Relaxed structures: I4/m Ta4N5(001) on Fm-3m CaO(100)

1 cell of Ta4N5(001) on 4 of CaO(100), with [010] along [011]; the film is strained by −1.0% and −1.0% in the plane and +0.7% along its normal. The learned potential PET-MAD placed the film on the substrate, for up to three pairs of terminations. DFT then relaxed up to 6 Å on each side of the interface, with the rest of the substrate held and the rest of the film rigid, and the same atoms of each slab alone.

The interface (32 Ca, 30 N, 32 O and 24 Ta atoms), relaxed in r2SCAN+rVV10:
118
Lattice="6.7783 0 0 0 6.7783 0 0 0 43.2" pbc="T T F"
Ca 1.696 1.692 6.619
Ca 5.085 1.692 6.619
Ca 1.696 5.081 6.619
Ca 5.085 5.081 6.619
O -0.001 3.386 6.65
O 3.389 3.386 6.65
O -0.001 6.775 6.65
O 3.389 6.775 6.65
O 1.694 1.694 8.995
O 5.083 1.694 8.995
Ca 0.001 3.388 8.985
Ca 3.39 3.388 8.985
O 1.694 5.084 8.995
O 5.083 5.084 8.995
Ca 0.001 6.777 8.985
Ca 3.39 6.777 8.985
O 0 0 11.377
O 3.389 0 11.377
Ca 1.695 1.695 11.377
Ca 5.084 1.695 11.377
O 0 3.389 11.377
O 3.389 3.389 11.377
Ca 1.695 5.084 11.377
Ca 5.084 5.084 11.377
Ca 0 0 13.773
Ca 3.389 0 13.773
O 1.695 1.695 13.773
O 5.084 1.695 13.773
Ca 0 3.389 13.773
Ca 3.389 3.389 13.773
O 1.695 5.084 13.773
O 5.084 5.084 13.773
O 0 0 16.17
O 3.389 0 16.17
Ca 1.695 1.695 16.17
Ca 5.084 1.695 16.17
O 0 3.389 16.17
O 3.389 3.389 16.17
Ca 1.695 5.084 16.17
Ca 5.084 5.084 16.17
Ca 0 0 18.566
Ca 3.389 0 18.566
O 1.695 1.695 18.566
O 5.084 1.695 18.566
Ca 0 3.389 18.566
Ca 3.389 3.389 18.566
O 1.695 5.084 18.566
O 5.084 5.084 18.566
Ca 1.659 1.71 20.949
O 0.002 3.389 20.934
O 3.392 6.778 20.9
O 0.001 0.001 20.953
Ca 5.102 1.733 20.951
O 3.39 3.388 20.953
Ca 1.679 5.047 20.954
Ca 5.123 5.066 20.956
Ca 0.001 0.015 23.238
Ca 3.377 3.373 23.238
Ca 3.395 6.774 23.167
O 1.64 1.496 23.39
O 4.888 1.761 23.397
O 1.905 5.017 23.398
O 5.162 5.291 23.403
Ca 0 3.398 24.027
N 3.399 0 25.573
N 6.231 1.288 25.643
N 2.111 2.83 25.645
N 4.689 3.946 25.646
N 0.569 5.488 25.647
Ta 1.469 0.888 25.758
Ta 4.289 1.929 25.755
Ta 2.511 4.847 25.756
Ta 5.33 5.889 25.754
N 1.359 0.615 27.824
Ta 6.104 1.454 27.811
N 4.014 2.039 27.824
Ta 1.944 2.706 27.813
N 0.009 3.388 27.849
Ta 4.854 4.073 27.814
N 2.784 4.74 27.824
Ta 0.693 5.321 27.814
N 5.439 6.162 27.823
N 3.4 -0.001 29.942
Ta 1.471 0.711 29.921
Ta 4.11 1.928 29.922
Ta 2.69 4.849 29.921
Ta 5.33 6.067 29.921
N 6.155 1.312 29.985
N 2.086 2.756 29.986
N 4.716 4.021 29.985
N 0.646 5.465 29.987
N 1.316 0.624 32.091
Ta 6.066 1.455 32.113
N 4.026 2.09 32.094
Ta 1.94 2.666 32.109
N 0.013 3.386 32.084
Ta 4.864 4.114 32.104
N 2.775 4.692 32.094
Ta 0.732 5.318 32.113
N 5.482 6.158 32.091
N 6.162 1.382 34.244
N 2.017 2.764 34.244
N 4.779 4.015 34.241
N 0.637 5.398 34.244
N 3.401 6.775 34.184
Ta 1.47 0.674 34.253
Ta 4.072 1.926 34.255
Ta 2.725 4.846 34.259
Ta 5.332 6.103 34.254
Ta 6.019 1.369 36.232
Ta 2.03 2.614 36.232
Ta 4.774 4.16 36.228
Ta 0.787 5.406 36.23
N 1.283 0.66 36.469
N 4.068 2.116 36.465
N 2.745 4.657 36.468
N 5.52 6.114 36.463
N 0.011 3.387 36.601

The strained slab of I4/m Ta4N5(001) alone (30 N and 24 Ta atoms), relaxed in r2SCAN+rVV10:
54
Lattice="6.7783 0 0 0 6.7783 0 0 0 25.6" pbc="T T F"
N 3.403 0.002 7.209
N 6.153 1.271 7.4
N 2.134 2.75 7.402
N 4.673 4.031 7.402
N 0.655 5.509 7.402
Ta 1.407 0.775 7.597
Ta 4.178 1.997 7.597
Ta 2.63 4.784 7.597
Ta 5.4 6.006 7.596
N 1.371 0.627 9.576
Ta 6.104 1.474 9.617
N 4.028 2.034 9.576
Ta 1.93 2.703 9.617
N 0.014 3.39 9.626
Ta 4.875 4.078 9.618
N 2.778 4.747 9.576
Ta 0.702 5.307 9.617
N 5.436 6.154 9.575
N 3.404 0.001 11.732
Ta 1.478 0.706 11.671
Ta 4.109 1.925 11.671
Ta 2.699 4.855 11.672
Ta 5.329 6.076 11.669
N 6.159 1.317 11.78
N 2.09 2.756 11.78
N 4.72 4.025 11.779
N 0.649 5.465 11.781
N 1.32 0.625 13.86
Ta 6.07 1.456 13.883
N 4.029 2.092 13.863
Ta 1.943 2.667 13.879
N 0.016 3.388 13.853
Ta 4.867 4.115 13.874
N 2.778 4.694 13.863
Ta 0.735 5.32 13.882
N 5.485 6.159 13.86
Ta 1.474 0.675 16.023
N 6.166 1.384 16.014
Ta 4.076 1.928 16.025
N 2.021 2.765 16.014
N 4.782 4.017 16.011
Ta 2.729 4.847 16.029
N 0.641 5.399 16.014
Ta 5.336 6.104 16.023
N 3.405 6.776 15.953
Ta 6.022 1.371 18.001
Ta 2.033 2.616 18.001
Ta 4.778 4.161 17.998
Ta 0.79 5.407 18
N 1.286 0.661 18.239
N 4.071 2.118 18.234
N 2.748 4.658 18.238
N 5.524 6.115 18.233
N 0.015 3.389 18.371
